Relaxed structures: Fm-3m VN(100) on P-6m2 WC(10-10)

1 cell of VN(100) on 1 of WC(10-10), with [01-1] along [0001]; the film is strained by +0.2% and −2.3% in the plane and +0.8% along its normal. The learned potential PET-MAD placed the film on the substrate, for up to three pairs of terminations. DFT then relaxed up to 6 Å on each side of the interface, with the rest of the substrate held and the rest of the film rigid, and the same atoms of each slab alone.

The interface (5 C, 6 N, 6 V and 5 W atoms), relaxed in r2SCAN+rVV10:
22
Lattice="2.8329 0 0 0 2.9049 0 0 0 38.4" pbc="T T F"
W 2.83 2.905 7.488
C 1.413 1.452 8.214
W 2.831 1.453 9.919
C 1.411 0 10.775
W 0 0 12.449
C 1.416 1.453 13.288
W 0 1.453 14.966
C 1.416 0 15.801
W 0 0 17.48
C 1.416 1.453 18.303
V 2.832 1.453 19.913
N 1.416 0.001 20.499
V 1.416 0.005 22.425
N 2.832 1.454 22.396
V 2.832 1.447 24.439
N 1.416 0 24.524
V 1.416 0.009 26.538
N 2.832 1.461 26.538
N 1.418 0.005 28.578
V 2.832 1.457 28.704
V 1.416 0.009 30.507
N 0.004 1.463 30.766

The strained slab of Fm-3m VN(100) alone (6 N and 6 V atoms), relaxed in r2SCAN+rVV10:
12
Lattice="2.8329 0 0 0 2.9049 0 0 0 24" pbc="T T F"
N 1.417 2.745 6.667
V 0.001 1.292 6.943
V 1.415 2.745 8.763
N 2.831 1.292 8.883
N 1.414 2.746 10.919
V 2.827 1.294 11.062
N 0.009 1.286 13.025
V 1.425 2.738 13.025
N 1.428 2.735 15.065
V 0.009 1.282 15.192
V 1.426 2.738 16.994
N 0.013 1.288 17.253
